Relaxed structures from a DFT study of interstitial O at the Σ3 (112)[1-10] symmetric tilt grain boundary in CsCl-type RhAl

They can include metastable forms and reference structures, such as a clean host or a free molecule. Learned potentials proposed many of the starting structures, and made any amorphous part.

A periodic cell (Al96ORh96), relaxed in r2SCAN with the first 24 atoms held:
193
Lattice="8.4246 5.159 0 -8.4246 5.159 0 0 0 29.5467" pbc="T T T"
Rh -2.107 2.631 0
Rh 2.106 2.631 0
Al -6.319 5.204 0
Al -2.106 5.204 0
Al 2.106 5.204 0
Al 6.318 5.204 0
Rh -2.106 7.79 0
Rh 2.106 7.79 0
Al 0 1.769 1.339
Al -4.212 6.928 1.339
Al 0 6.928 1.339
Al 4.212 6.928 1.339
Rh -4.213 4.329 1.374
Rh 0 4.329 1.374
Rh 4.213 4.329 1.374
Rh 0 9.488 1.374
Al 0 1.769 28.207
Rh -4.213 4.329 28.173
Rh 0 4.329 28.173
Rh 4.213 4.329 28.173
Al -4.212 6.928 28.207
Al 0 6.928 28.207
Al 4.212 6.928 28.207
Rh 0 9.488 28.173
Al -2.105 3.457 2.478
Al 2.107 3.456 2.476
Rh -6.317 6.049 2.504
Rh 2.107 6.05 2.505
Rh -2.105 6.05 2.505
Rh 6.32 6.051 2.505
Al -2.105 8.616 2.478
Al 2.107 8.615 2.477
Al 0.002 0.011 3.723
Al -4.209 5.17 3.723
Al 0.002 5.17 3.723
Al 4.215 5.17 3.723
Rh -4.209 2.584 3.768
Rh 0.003 2.584 3.768
Rh 4.214 2.584 3.768
Rh 0.001 7.743 3.768
Al -2.101 1.716 4.938
Al 2.109 1.713 4.931
Rh -6.315 4.297 4.944
Rh -2.101 4.3 4.943
Rh 2.11 4.299 4.942
Rh 6.32 4.3 4.944
Al -2.105 6.875 4.938
Al 2.109 6.874 4.935
Rh 0.006 0.845 6.163
Al -4.203 3.431 6.165
Al 0.004 3.433 6.17
Al 4.216 3.433 6.17
Rh -4.209 6.004 6.162
Rh 0.003 6.006 6.163
Rh 4.218 6.005 6.163
Al 0 8.59 6.165
Rh -2.094 2.558 7.369
Rh 2.111 2.558 7.363
Al -6.313 5.125 7.363
Al -2.1 5.144 7.376
Al 6.323 5.144 7.376
Al 2.111 5.159 7.362
Rh -2.107 7.718 7.369
Rh 2.112 7.717 7.371
Al -0.003 1.687 8.601
Rh -4.176 4.261 8.569
Rh 0.005 4.283 8.586
Rh 4.219 4.284 8.587
Al -4.195 6.846 8.597
Al 0.011 6.856 8.595
Al 4.214 6.856 8.595
Rh -0.023 9.422 8.57
Al 2.111 3.539 9.651
Rh -6.306 5.859 9.704
Al -2.136 3.431 9.822
Rh -2.055 5.978 9.796
Rh 2.113 6.011 9.835
Rh 6.283 5.977 9.796
Al -2.063 8.59 9.822
Al 2.113 8.573 9.809
Rh -0.196 2.565 10.994
Al -8.42 5.158 11.04
Al -4.201 5.154 11.041
Rh -4.002 7.717 10.988
Rh 0.024 7.737 11.008
Rh 4.204 7.736 11.008
O 2.118 2.604 11.107
Al 0.005 5.149 11.081
Al 4.22 5.146 11.081
Al -2.123 1.733 12.3
Rh -6.312 4.284 12.272
Rh -2.131 4.314 12.295
Rh 6.355 4.313 12.294
Al -2.074 6.892 12.3
Al 2.114 6.905 12.338
Rh 2.109 4.469 12.444
Al 2.112 1.6 12.517
Rh -0.013 0.864 13.429
Al -0.014 3.435 13.442
Al 4.238 3.435 13.44
Rh -4.184 6.024 13.429
Rh 4.268 6.061 13.45
Al 0.008 8.592 13.45
Al -4.206 3.433 13.45
Rh -0.041 6.062 13.451
Rh -2.093 2.571 14.811
Rh 2.115 2.581 14.813
Al -6.309 5.146 14.822
Al -2.093 5.154 14.8
Al 2.116 5.184 14.825
Al 6.324 5.153 14.8
Rh -2.103 7.732 14.811
Rh 2.115 7.742 14.809
Al -4.201 3.432 16.133
Al 0.007 3.433 16.132
Al 4.22 3.433 16.131
Al 0.004 8.591 16.133
Rh 0.008 0.87 16.176
Rh -4.204 6.029 16.175
Rh 0.01 6.032 16.177
Rh 4.219 6.032 16.177
Al -2.098 1.739 17.279
Al 2.113 1.735 17.282
Rh -6.311 4.301 17.314
Rh -2.098 4.305 17.31
Rh 2.113 4.302 17.314
Rh 6.325 4.304 17.31
Al -2.1 6.898 17.279
Al 2.114 6.896 17.282
Al 0.006 0.016 18.523
Al -4.205 5.175 18.523
Al 0.007 5.175 18.524
Al 4.218 5.175 18.524
Rh -4.205 2.601 18.571
Rh 0.007 2.601 18.571
Rh 4.219 2.601 18.571
Rh 0.006 7.76 18.571
Al -2.1 3.463 19.738
Al 2.112 3.462 19.739
Rh -6.313 6.037 19.749
Rh -2.1 6.038 19.748
Rh 6.324 6.038 19.747
Al -2.1 8.621 19.738
Al 2.112 8.621 19.74
Rh 2.112 6.038 19.751
Al 0.005 1.738 20.965
Rh -4.207 4.325 20.967
Rh 0.004 4.324 20.967
Rh 4.217 4.324 20.967
Al -4.207 6.897 20.965
Al 0.005 6.897 20.965
Al 4.217 6.897 20.965
Rh 0.004 9.483 20.967
Rh -2.102 2.6 22.174
Rh 2.11 2.601 22.175
Al -6.314 5.18 22.175
Al -2.102 5.18 22.174
Al 2.11 5.18 22.175
Al 6.323 5.18 22.174
Rh -2.102 7.76 22.174
Rh 2.11 7.76 22.176
Rh 0.003 0.877 23.383
Al -4.209 3.464 23.384
Al 0.003 3.464 23.384
Al 4.215 3.464 23.384
Rh -4.209 6.036 23.383
Rh 0.003 6.036 23.383
Rh 4.216 6.036 23.383
Al 0.003 8.623 23.384
Al -2.104 1.739 24.611
Al 2.108 1.739 24.611
Rh -6.316 4.324 24.602
Rh -2.104 4.323 24.601
Rh 2.108 4.323 24.602
Rh 6.321 4.323 24.601
Al -2.104 6.898 24.611
Al 2.108 6.898 24.611
Al 0.002 0.026 25.826
Rh -4.211 2.6 25.777
Rh 0.001 2.6 25.777
Rh 4.214 2.6 25.777
Al -4.211 5.185 25.826
Al 0.002 5.185 25.826
Al 4.214 5.185 25.826
Rh 0.001 7.759 25.777
Rh -6.318 6.059 27.041
Rh -2.105 6.059 27.041
Rh 2.107 6.059 27.041
Rh 6.319 6.059 27.041
Al -2.106 3.465 27.07
Al 2.107 3.466 27.07
Al -2.105 8.624 27.07
Al 2.107 8.624 27.07

A periodic cell (Al96ORh96), relaxed in r2SCAN with the first 24 atoms held:
193
Lattice="8.4246 5.159 0 -8.4246 5.159 0 0 0 29.5467" pbc="T T T"
Rh -2.107 2.631 0
Rh 2.106 2.631 0
Al -6.319 5.204 0
Al -2.106 5.204 0
Al 2.106 5.204 0
Al 6.318 5.204 0
Rh -2.106 7.79 0
Rh 2.106 7.79 0
Al 0 1.769 1.339
Al -4.212 6.928 1.339
Al 0 6.928 1.339
Al 4.212 6.928 1.339
Rh -4.213 4.329 1.374
Rh 0 4.329 1.374
Rh 4.213 4.329 1.374
Rh 0 9.488 1.374
Al 0 1.769 28.207
Rh -4.213 4.329 28.173
Rh 0 4.329 28.173
Rh 4.213 4.329 28.173
Al -4.212 6.928 28.207
Al 0 6.928 28.207
Al 4.212 6.928 28.207
Rh 0 9.488 28.173
Al -2.105 3.465 2.476
Al 2.107 3.467 2.474
Rh -6.317 6.059 2.5
Rh -2.103 6.058 2.502
Rh 2.108 6.061 2.499
Rh 6.319 6.058 2.504
Al -2.104 8.624 2.476
Al 2.108 8.622 2.471
Al 0.002 0.027 3.717
Al -4.206 5.184 3.715
Al 0.003 5.189 3.72
Al 4.216 5.188 3.72
Rh -4.208 2.6 3.769
Rh 0 2.6 3.763
Rh 4.218 2.601 3.761
Rh 0.003 7.762 3.766
Al -2.103 1.737 4.936
Al 2.111 1.745 4.918
Rh -6.313 4.32 4.932
Rh -2.099 4.32 4.942
Rh 2.11 4.341 4.92
Rh 6.322 4.322 4.944
Al -2.098 6.897 4.931
Al 2.11 6.899 4.937
Rh -4.195 6.031 6.144
Rh 0.001 0.87 6.153
Al -4.207 3.459 6.168
Al 0.007 3.47 6.156
Al 4.221 3.471 6.153
Rh 0.001 6.043 6.161
Rh 4.22 6.036 6.168
Al 0.008 8.62 6.167
Rh 2.123 2.64 7.285
Al -6.304 5.168 7.315
Rh -2.1 2.59 7.369
Al -2.103 5.17 7.378
Al 2.11 5.178 7.371
Al 6.33 5.17 7.381
Rh 2.111 7.749 7.375
Rh -2.097 7.753 7.37
Al -4.173 6.901 8.549
Al -0.017 1.747 8.561
Rh -4.199 4.294 8.588
Rh 0 4.332 8.568
Rh 4.224 4.319 8.589
Al 0.002 6.892 8.605
Al 4.216 6.888 8.6
Rh 0.02 9.47 8.595
Rh -6.267 6.159 9.52
Al -2.117 3.444 9.826
Al 2.104 3.477 9.808
Rh -2.106 6.011 9.816
Rh 2.109 6.018 9.819
Rh 6.316 6.009 9.811
Al -2.1 8.58 9.823
Al 2.122 8.601 9.838
Rh -0.053 2.637 10.969
Al -0.011 5.142 11.047
Al 4.213 5.133 11.05
Al 8.286 5.096 11.044
Rh -4.219 7.716 10.988
Rh 0.019 7.719 11.024
Rh 4.221 7.717 11.01
Al -4.22 5.13 11.056
O -6.916 5.639 11.419
Al -2.096 1.689 12.307
Rh 2.102 4.249 12.277
Rh 6.307 4.236 12.279
Rh -2.128 4.263 12.291
Al -2.119 6.838 12.304
Al 2.115 6.788 12.331
Al 2.165 1.784 12.418
Rh -6.28 4.04 12.57
Al -0.02 3.342 13.436
Rh -0.011 5.942 13.427
Rh 4.227 5.939 13.427
Rh -4.213 5.962 13.435
Rh -0.089 0.785 13.523
Al -4.166 3.322 13.493
Al 4.224 3.359 13.454
Al -0.037 8.482 13.489
Rh -2.131 2.514 14.826
Rh 2.094 2.495 14.824
Al -2.102 5.089 14.805
Al 2.107 5.069 14.802
Al 6.308 5.088 14.818
Rh -2.102 7.66 14.812
Al -6.319 5.07 14.865
Rh 2.109 7.589 14.879
Al -0.008 3.366 16.137
Al 4.214 3.362 16.14
Rh 0.005 0.809 16.218
Al -4.22 3.359 16.16
Rh -4.212 5.961 16.181
Rh 0 5.958 16.184
Rh 4.217 5.953 16.188
Al 0.009 8.522 16.153
Al -2.109 1.675 17.294
Al 2.108 1.673 17.298
Rh -6.315 4.238 17.34
Rh -2.107 4.243 17.321
Rh 2.105 4.234 17.319
Rh 6.321 4.239 17.319
Al -2.104 6.833 17.285
Al 2.107 6.822 17.313
Al -4.21 5.12 18.534
Al -0.001 5.117 18.531
Al 4.213 5.116 18.532
Al 0 10.277 18.546
Rh -0.001 2.55 18.586
Rh -4.21 7.704 18.578
Rh -0.001 7.703 18.584
Rh 4.215 7.703 18.588
Al -2.105 3.415 19.748
Al 2.106 3.412 19.746
Al -2.106 8.572 19.747
Rh -6.317 5.989 19.762
Rh -2.106 5.989 19.757
Rh 2.107 5.986 19.76
Rh 6.318 5.987 19.759
Al 2.107 8.57 19.756
Al 0 1.696 20.974
Rh -4.211 4.282 20.977
Rh 0 4.283 20.977
Rh 4.212 4.281 20.975
Al -4.211 6.855 20.973
Al 0 6.854 20.975
Al 4.213 6.853 20.976
Rh 0 9.44 20.979
Rh -2.106 2.565 22.183
Rh 2.107 2.565 22.183
Al -6.318 5.144 22.184
Al -2.106 5.145 22.182
Al 2.106 5.143 22.184
Al 6.318 5.144 22.182
Rh -2.106 7.724 22.182
Rh 2.106 7.723 22.185
Rh 0 0.848 23.389
Al -4.212 3.435 23.39
Al 0 3.435 23.39
Al 4.212 3.435 23.389
Rh -4.212 6.007 23.389
Rh 0 6.007 23.39
Rh 4.213 6.006 23.389
Al 0 8.594 23.391
Al -2.106 1.717 24.616
Al 2.106 1.717 24.616
Rh -6.318 4.301 24.607
Rh -2.106 4.301 24.606
Rh 2.106 4.3 24.607
Rh 6.318 4.301 24.606
Al -2.107 6.876 24.616
Al 2.106 6.875 24.617
Al 0 0.011 25.829
Rh -4.212 2.585 25.781
Rh 0 2.585 25.781
Rh 4.212 2.585 25.781
Al -4.212 5.17 25.829
Al 0 5.17 25.829
Al 4.212 5.17 25.829
Rh -0.001 7.743 25.781
Rh -2.106 6.05 27.043
Rh -6.318 6.05 27.043
Rh 2.106 6.05 27.043
Rh 6.319 6.05 27.043
Al -2.106 3.457 27.073
Al 2.106 3.457 27.073
Al -2.106 8.616 27.073
Al 2.106 8.616 27.073

A slab (Al96ORh96), relaxed in r2SCAN with the first 24 atoms held:
193
Lattice="8.4246 5.159 0 -8.4246 5.159 0 0 0 41.01" pbc="T T F"
Rh -4.213 4.344 18.525
Rh 0 4.344 18.525
Rh 4.213 4.344 18.525
Rh 0 9.503 18.525
Al 0 1.785 18.557
Al -4.212 6.944 18.557
Al 0 6.944 18.557
Al 4.212 6.944 18.557
Rh -2.107 2.648 19.896
Rh 2.106 2.648 19.896
Al -6.319 5.22 19.896
Al -2.106 5.22 19.896
Al 2.106 5.22 19.896
Al 6.318 5.22 19.896
Rh -2.106 7.807 19.896
Rh 2.106 7.807 19.896
Al 0 1.784 21.236
Al -4.212 6.943 21.236
Al 0 6.943 21.236
Al 4.212 6.943 21.236
Rh -4.213 4.344 21.27
Rh 0 4.344 21.27
Rh 4.213 4.344 21.27
Rh 0 9.503 21.27
Al -4.217 3.424 6.513
Al -0.005 3.424 6.513
Al 4.207 3.424 6.513
Al -0.005 8.583 6.513
Rh -0.005 0.834 6.588
Rh -4.217 5.993 6.588
Rh -0.005 5.993 6.588
Rh 4.207 5.993 6.588
Al -2.112 1.676 7.527
Al 2.101 1.676 7.527
Al -2.112 6.835 7.527
Al 2.101 6.835 7.527
Rh -6.323 4.232 7.652
Rh -2.111 4.232 7.652
Rh 2.101 4.231 7.652
Rh 6.313 4.232 7.652
Rh -0.007 2.569 8.916
Al -4.219 5.155 8.858
Al -0.006 5.154 8.858
Al 4.206 5.155 8.858
Al 8.418 5.155 8.858
Rh -4.219 7.728 8.916
Rh -0.007 7.728 8.916
Rh 4.206 7.728 8.916
Al -2.113 3.441 10.039
Al 2.1 3.441 10.039
Al -2.113 8.6 10.039
Al 2.1 8.6 10.039
Rh -6.325 6.024 10.101
Rh -2.112 6.024 10.101
Rh 2.1 6.024 10.101
Rh 6.312 6.024 10.101
Al -0.006 1.723 11.295
Rh -4.218 4.302 11.305
Rh -0.006 4.302 11.305
Rh 4.206 4.302 11.305
Al -4.218 6.882 11.295
Al -0.006 6.882 11.295
Al 4.207 6.882 11.295
Rh -0.006 9.461 11.305
Rh -2.111 2.601 12.522
Rh 2.101 2.601 12.522
Al -6.323 5.173 12.501
Al -2.111 5.173 12.501
Al 2.101 5.173 12.501
Al 6.314 5.173 12.501
Rh -2.111 7.76 12.522
Rh 2.101 7.76 12.522
Rh -0.004 0.875 13.722
Al -4.216 3.462 13.721
Al -0.004 3.462 13.721
Al 4.208 3.462 13.721
Rh -4.216 6.034 13.722
Rh -0.004 6.034 13.722
Rh 4.208 6.034 13.722
Al -0.004 8.621 13.721
Al -2.109 1.743 14.948
Al 2.103 1.743 14.948
Rh -6.321 4.33 14.946
Rh -2.109 4.33 14.946
Rh 2.103 4.33 14.946
Rh 6.315 4.33 14.946
Al -2.109 6.902 14.948
Al 2.103 6.902 14.948
Rh -4.214 2.607 16.123
Rh -0.002 2.607 16.123
Rh 4.21 2.607 16.123
Rh -0.002 7.766 16.123
Al -0.002 0.034 16.169
Al -4.214 5.192 16.169
Al -0.002 5.192 16.169
Al 4.21 5.192 16.169
Al -2.107 3.476 17.414
Al 2.105 3.476 17.414
Rh -6.319 6.069 17.387
Rh -2.107 6.069 17.387
Rh 2.105 6.069 17.387
Rh 6.317 6.069 17.387
Al -2.107 8.635 17.414
Al 2.105 8.635 17.413
Al -2.107 3.476 22.377
Al 2.105 3.476 22.378
Rh -6.32 6.07 22.406
Rh -2.107 6.069 22.406
Rh 2.105 6.069 22.406
Rh 6.317 6.069 22.406
Al -2.107 8.635 22.377
Al 2.105 8.636 22.377
Al -0.002 0.035 23.626
Al -4.215 5.193 23.624
Al -0.002 5.193 23.624
Al 4.21 5.193 23.624
Rh -4.214 2.608 23.67
Rh -0.002 2.609 23.671
Rh 4.21 2.608 23.672
Rh -0.002 7.768 23.67
Al -2.108 1.742 24.842
Al 2.102 1.744 24.843
Rh -6.321 4.328 24.848
Al -2.11 6.902 24.84
Al 2.102 6.902 24.839
Rh -2.109 4.326 24.85
Rh 2.103 4.326 24.851
Rh 6.315 4.328 24.851
Rh -0.005 0.882 26.072
Al -4.215 3.463 26.072
Al -0.004 3.463 26.077
Al 4.206 3.464 26.076
Rh -4.217 6.037 26.069
Rh -0.004 6.038 26.069
Rh 4.207 6.038 26.068
Al -0.004 8.626 26.072
Rh -2.111 2.595 27.28
Rh 2.1 2.596 27.285
Al -6.325 5.177 27.282
Al -2.11 5.173 27.281
Al 2.099 5.174 27.283
Al 6.311 5.176 27.284
Rh -2.112 7.754 27.275
Rh 2.101 7.757 27.272
Al -0.007 1.735 28.528
Rh -4.217 4.312 28.486
Rh -0.006 4.316 28.491
Rh 4.2 4.317 28.49
Al -4.217 6.887 28.503
Al -0.006 6.891 28.505
Al 4.205 6.885 28.505
Rh -0.008 9.482 28.481
Al -2.107 3.434 29.72
Al 2.09 3.441 29.739
Rh -6.318 6.02 29.7
Rh -2.111 6.016 29.694
Rh 2.098 6.021 29.696
Rh 6.304 6.019 29.702
Al -2.115 8.601 29.706
Al 2.097 8.596 29.703
Rh -0.007 2.576 30.921
Rh 4.205 2.578 30.894
Rh 4.2 7.728 30.906
Rh -0.01 7.756 30.883
Al -0.008 0.012 30.964
Al -4.201 5.142 30.959
Al 0 5.148 30.972
Al 4.182 5.151 30.987
Rh -6.333 4.285 32.069
Rh -2.093 4.273 32.093
Rh 2.078 4.263 32.143
Rh 6.312 4.299 32.084
Al -2.123 6.871 32.129
Al 2.085 6.856 32.15
Al -2.119 1.714 32.16
Al 2.097 1.707 32.166
Rh -4.197 5.913 33.323
Rh -0.047 6.008 33.299
Rh -0.006 0.822 33.357
Al -4.225 3.378 33.42
Al 4.221 3.381 33.413
Rh 4.166 5.918 33.388
Al -0.011 8.579 33.469
Al 0.069 3.45 33.858
Rh -2.157 2.569 34.419
Rh -2.126 7.728 34.407
Rh 2.107 7.735 34.412
Rh 2.285 2.347 34.482
Al -6.302 5.087 34.479
Al -2.121 5.161 34.487
Al 6.296 5.157 34.486
Al 2.039 5.235 34.606
O 1.117 3.902 35.309

A slab (Al96ORh96), relaxed in r2SCAN with the first 24 atoms held:
193
Lattice="8.4246 5.159 0 -8.4246 5.159 0 0 0 41.01" pbc="T T F"
Rh -4.213 4.344 18.525
Rh 0 4.344 18.525
Rh 4.213 4.344 18.525
Rh 0 9.503 18.525
Al 0 1.785 18.557
Al -4.212 6.944 18.557
Al 0 6.944 18.557
Al 4.212 6.944 18.557
Rh -2.107 2.648 19.896
Rh 2.106 2.648 19.896
Al -6.319 5.22 19.896
Al -2.106 5.22 19.896
Al 2.106 5.22 19.896
Al 6.318 5.22 19.896
Rh -2.106 7.807 19.896
Rh 2.106 7.807 19.896
Al 0 1.784 21.236
Al -4.212 6.943 21.236
Al 0 6.943 21.236
Al 4.212 6.943 21.236
Rh -4.213 4.344 21.27
Rh 0 4.344 21.27
Rh 4.213 4.344 21.27
Rh 0 9.503 21.27
Al -4.218 3.427 6.514
Al -0.006 3.427 6.514
Al 4.207 3.427 6.514
Al -0.006 8.586 6.514
Rh -0.006 0.838 6.588
Rh -4.218 5.997 6.588
Rh -0.006 5.997 6.588
Rh 4.207 5.997 6.588
Al -2.112 1.679 7.527
Al 2.1 1.679 7.527
Al -2.112 6.838 7.527
Al 2.1 6.838 7.527
Rh -6.324 4.235 7.652
Rh -2.112 4.235 7.652
Rh 2.1 4.235 7.652
Rh 6.313 4.235 7.652
Rh -0.007 2.573 8.916
Al -4.219 5.158 8.859
Al -0.007 5.158 8.859
Al 4.205 5.158 8.859
Al 8.417 5.158 8.859
Rh -4.22 7.732 8.916
Rh -0.007 7.732 8.916
Rh 4.205 7.732 8.916
Al -2.113 3.444 10.039
Al 2.099 3.444 10.039
Al -2.113 8.603 10.039
Al 2.099 8.603 10.039
Rh -6.325 6.027 10.102
Rh -2.113 6.027 10.102
Rh 2.099 6.027 10.102
Rh 6.311 6.027 10.102
Al -0.006 1.726 11.295
Rh -4.219 4.305 11.305
Rh -0.007 4.305 11.305
Rh 4.206 4.305 11.305
Al -4.218 6.885 11.295
Al -0.006 6.885 11.295
Al 4.206 6.885 11.295
Rh -0.006 9.464 11.305
Rh -2.112 2.603 12.523
Rh 2.1 2.603 12.523
Al -6.324 5.175 12.502
Al -2.112 5.175 12.502
Al 2.101 5.175 12.502
Al 6.313 5.175 12.502
Rh -2.112 7.762 12.523
Rh 2.1 7.762 12.523
Rh -0.005 0.877 13.722
Al -4.217 3.464 13.721
Al -0.004 3.464 13.721
Al 4.208 3.464 13.721
Rh -4.217 6.036 13.722
Rh -0.004 6.036 13.722
Rh 4.208 6.036 13.722
Al -0.004 8.623 13.721
Al -2.109 1.745 14.948
Al 2.103 1.745 14.948
Rh -6.322 4.331 14.946
Rh -2.109 4.331 14.946
Rh 2.103 4.331 14.946
Rh 6.315 4.331 14.946
Al -2.109 6.904 14.948
Al 2.103 6.904 14.948
Rh -4.215 2.608 16.123
Rh -0.002 2.608 16.123
Rh 4.21 2.608 16.123
Rh -0.002 7.767 16.123
Al -0.002 0.035 16.169
Al -4.215 5.194 16.169
Al -0.002 5.194 16.169
Al 4.21 5.194 16.169
Al -2.107 3.477 17.414
Al 2.105 3.477 17.414
Rh -6.32 6.07 17.387
Rh -2.107 6.07 17.388
Rh 2.105 6.07 17.387
Rh 6.317 6.07 17.388
Al -2.107 8.636 17.414
Al 2.105 8.636 17.413
Al -2.107 3.475 22.377
Al 2.105 3.476 22.377
Rh -6.32 6.069 22.406
Rh -2.107 6.069 22.406
Rh 2.105 6.069 22.407
Rh 6.317 6.069 22.407
Al -2.107 8.635 22.377
Al 2.105 8.634 22.377
Al -0.003 0.033 23.624
Al -4.215 5.192 23.623
Al -0.002 5.192 23.624
Al 4.21 5.192 23.626
Rh -4.215 2.606 23.672
Rh -0.003 2.607 23.672
Rh 4.21 2.608 23.67
Rh -0.001 7.766 23.671
Al -2.11 1.741 24.842
Al 2.102 1.742 24.839
Al -2.109 6.901 24.839
Al 2.104 6.9 24.843
Rh -6.322 4.325 24.851
Rh -2.109 4.325 24.85
Rh 2.103 4.326 24.851
Rh 6.316 4.325 24.851
Rh -0.005 0.877 26.07
Al -4.216 3.46 26.071
Al -0.005 3.463 26.076
Al 4.208 3.464 26.073
Rh -4.216 6.037 26.066
Rh -0.004 6.037 26.07
Rh 4.208 6.036 26.075
Al -0.003 8.622 26.076
Rh -2.112 2.594 27.282
Rh 2.099 2.593 27.276
Al -6.325 5.172 27.278
Al -2.11 5.173 27.278
Al 2.099 5.175 27.284
Al 6.314 5.175 27.284
Rh -2.109 7.752 27.276
Rh 2.102 7.753 27.282
Al -0.008 1.728 28.506
Rh -4.219 4.314 28.481
Rh -0.008 4.314 28.493
Rh 4.206 4.317 28.487
Al -4.218 6.891 28.501
Al -0.004 6.887 28.506
Al 4.206 6.889 28.521
Rh -0.005 9.473 28.492
Al -2.122 3.438 29.729
Al 2.099 3.444 29.706
Rh -6.33 6.016 29.692
Rh -2.108 6.016 29.692
Rh 2.092 6.023 29.704
Rh 6.319 6.023 29.704
Al -2.113 8.603 29.706
Al 2.109 8.597 29.729
Rh -0.009 2.58 30.905
Rh 4.205 2.601 30.879
Al -4.22 5.144 30.921
Rh -0.006 7.739 30.905
Rh 4.205 7.729 30.925
Al -8.414 5.158 30.991
Al -0.026 5.157 30.99
Al 4.205 5.166 30.96
Al 2.068 1.722 32.122
Rh -6.292 4.286 32.119
Rh -2.149 4.287 32.118
Rh 2.086 4.3 32.083
Rh 6.323 4.299 32.083
Al -2.083 6.881 32.123
Al -2.086 1.706 32.168
Al 2.071 6.866 32.168
Rh -4.22 6.125 33.172
Rh 4.205 5.95 33.35
Rh 0.059 0.745 33.396
Al 4.205 3.449 33.442
Rh -0.072 5.903 33.395
Al -0.021 3.38 33.456
Al 0.007 8.539 33.456
Al -4.219 3.358 33.589
Rh -2.048 2.48 34.435
Rh 2.09 2.553 34.396
Rh 2.037 7.637 34.435
Rh -2.103 7.715 34.397
Al 2.084 5.121 34.499
Al 6.326 5.123 34.498
Al -6.105 5.11 34.58
Al -2.332 5.11 34.577
O -4.217 4.769 34.909
